Relaxed structures from a DFT study of PH3 adsorbed on Si0.5Ge0.5(100)-(2×1), with one H on each dimer atom

They can include metastable forms and reference structures, such as a clean host or a free molecule. Learned potentials proposed many of the starting structures, and made any amorphous part.

A slab (Ge28H27PSi28), relaxed in r2SCAN+rVV10 with the first 32 atoms held:
84
Lattice="11.0667 0 0 0 11.0667 0 0 0 28" pbc="T T F"
H 3.598 0.842 5.015
H 9.121 0.841 5.006
H 4.704 1.916 5.021
H 10.257 1.954 5.036
H 0.807 3.582 5.037
H 6.372 3.599 5.017
H 1.93 4.685 5.029
H 7.483 4.721 5.046
H 9.133 6.326 5.044
H 3.584 6.371 5
H 4.724 7.489 5.036
H 10.237 7.505 5.044
H 0.831 9.102 5.049
H 6.342 9.119 5.042
H 1.928 10.234 5.017
H 7.467 10.225 5.018
Ge 2.767 0 5.959
Ge 8.3 0 5.959
Si 0 2.767 5.959
Ge 5.533 2.767 5.959
Ge 2.767 5.533 5.959
Si 8.3 5.533 5.959
Si 0 8.3 5.959
Si 5.533 8.3 5.959
Si 1.383 1.383 7.343
Ge 6.917 1.383 7.343
Si 4.15 4.15 7.343
Ge 9.683 4.15 7.343
Si 1.383 6.917 7.343
Si 6.917 6.917 7.343
Ge 4.15 9.683 7.343
Ge 9.683 9.683 7.343
Si 2.724 2.808 8.675
Si 0.051 5.513 8.704
Ge 5.532 5.533 8.721
Ge 2.753 8.277 8.741
Si 8.259 8.303 8.688
Si 5.549 11.047 8.714
Ge 11.065 0.045 8.76
Ge 8.332 2.741 8.786
Ge 4.119 1.386 9.985
Ge 9.667 6.901 9.987
Si 1.37 4.131 10.138
Si 6.932 4.162 10.059
Si 1.394 9.699 10.055
Si 9.717 1.4 10.227
Ge 4.157 6.913 10.222
Ge 6.906 9.666 10.167
Si 2.768 11.056 11.35
Ge 5.531 2.78 11.368
Si 8.279 5.543 11.353
Ge 11.058 8.32 11.367
Si 0.039 2.767 11.58
Ge 2.727 5.49 11.631
Si 5.533 8.302 11.633
Ge 8.342 11.061 11.629
Si 1.46 1.286 12.818
Ge 9.631 4.24 12.849
Si 6.984 6.837 12.835
Si 4.081 9.771 12.827
Ge 6.832 1.438 12.924
Ge 1.286 6.985 12.947
Si 9.78 9.612 12.904
Ge 4.224 4.075 12.964
Si 5.006 0.444 14.098
Ge 3.269 2.157 14.14
Si 6.072 5.077 14.113
Si 10.502 6.064 14.132
Ge 8.784 7.795 14.108
Ge 2.266 8.886 14.123
Si 0.507 10.595 14.067
Ge 7.779 3.322 14.156
H 5.355 0.029 15.489
H 5.752 5.499 15.508
H 10.788 5.675 15.543
H 8.358 8.163 15.538
H 0.164 11.008 15.46
H 2.85 2.451 15.59
H 8.189 2.98 15.599
H 2.675 8.571 15.57
P 2.531 5.315 16.306
H 1.599 4.407 16.869
H 2.118 6.391 17.134
H 3.577 4.919 17.179

A slab (Ge28H27PSi28), relaxed in r2SCAN+rVV10 with the first 32 atoms held:
84
Lattice="11.0667 0 0 0 11.0667 0 0 0 28" pbc="T T F"
H 3.598 0.842 5.015
H 9.121 0.841 5.006
H 4.704 1.916 5.021
H 10.257 1.954 5.036
H 0.807 3.582 5.037
H 6.372 3.599 5.017
H 1.93 4.685 5.029
H 7.483 4.721 5.046
H 9.133 6.326 5.044
H 3.584 6.371 5
H 4.724 7.489 5.036
H 10.237 7.505 5.044
H 0.831 9.102 5.049
H 6.342 9.119 5.042
H 1.928 10.234 5.017
H 7.467 10.225 5.018
Ge 2.767 0 5.959
Ge 8.3 0 5.959
Si 0 2.767 5.959
Ge 5.533 2.767 5.959
Ge 2.767 5.533 5.959
Si 8.3 5.533 5.959
Si 0 8.3 5.959
Si 5.533 8.3 5.959
Si 1.383 1.383 7.343
Ge 6.917 1.383 7.343
Si 4.15 4.15 7.343
Ge 9.683 4.15 7.343
Si 1.383 6.917 7.343
Si 6.917 6.917 7.343
Ge 4.15 9.683 7.343
Ge 9.683 9.683 7.343
Si 2.725 2.808 8.675
Si 0.051 5.512 8.704
Ge 5.532 5.533 8.721
Ge 2.753 8.277 8.741
Si 8.259 8.303 8.688
Si 5.549 11.047 8.714
Ge 11.065 0.045 8.76
Ge 8.332 2.741 8.786
Ge 4.119 1.386 9.985
Ge 9.668 6.901 9.987
Si 1.37 4.13 10.139
Si 6.932 4.162 10.059
Si 1.395 9.699 10.055
Si 9.718 1.401 10.227
Ge 4.157 6.913 10.222
Ge 6.906 9.666 10.167
Ge 5.531 2.781 11.368
Si 8.28 5.543 11.352
Ge 11.059 8.32 11.367
Si 2.768 11.056 11.35
Si 0.039 2.767 11.58
Ge 2.727 5.49 11.631
Si 5.533 8.301 11.633
Ge 8.343 11.061 11.629
Si 1.46 1.286 12.818
Ge 9.632 4.24 12.849
Si 6.985 6.837 12.834
Si 4.081 9.771 12.827
Ge 6.833 1.438 12.924
Ge 1.286 6.985 12.947
Si 9.781 9.612 12.904
Ge 4.225 4.076 12.965
Si 5.007 0.443 14.098
Ge 3.271 2.157 14.14
Si 6.074 5.076 14.113
Si 10.502 6.064 14.131
Ge 8.784 7.795 14.108
Ge 2.266 8.885 14.124
Si 0.507 10.595 14.067
Ge 7.781 3.321 14.155
H 5.355 0.028 15.489
H 5.758 5.499 15.508
H 10.789 5.677 15.543
H 8.358 8.162 15.538
H 0.163 11.009 15.46
H 2.852 2.449 15.59
H 8.19 2.979 15.598
H 2.675 8.573 15.572
P 2.54 5.298 16.294
H 1.604 4.394 16.854
H 3.597 4.868 17.138
H 2.16 6.363 17.152
